Relaxed crystal structures

ScVGe (P4/nmm), relaxed in PBEsol:
{"group": "P4/nmm", "origin": 2, "cell": {"a": 3.73, "c": 7.145}, "sites": [["V", "2a", 0.75, 0.25, 0], ["Sc", "2c", 0.25, 0.25, 0.6516], ["Ge", "2c", 0.25, 0.25, 0.2509]]}

V4CoGe3 (P-31m), relaxed in PBEsol:
{"group": "P-31m", "cell": {"a": 7.058, "c": 4.914}, "sites": [["Co", "2c", "1/3", "2/3", 0], ["V", "2d", "1/3", "2/3", 0.5], ["V", "6k", 0.2242, 0, 0.2839], ["Ge", "6k", 0.5987, 0, 0.2346]]}

VRuGe (F-43m), relaxed in PBEsol:
{"group": "F-43m", "cell": {"a": 5.743}, "sites": [["Ge", "4a", 0, 0, 0], ["V", "4b", 0.5, 0.5, 0.5], ["Ru", "4c", 0.25, 0.25, 0.25]]}
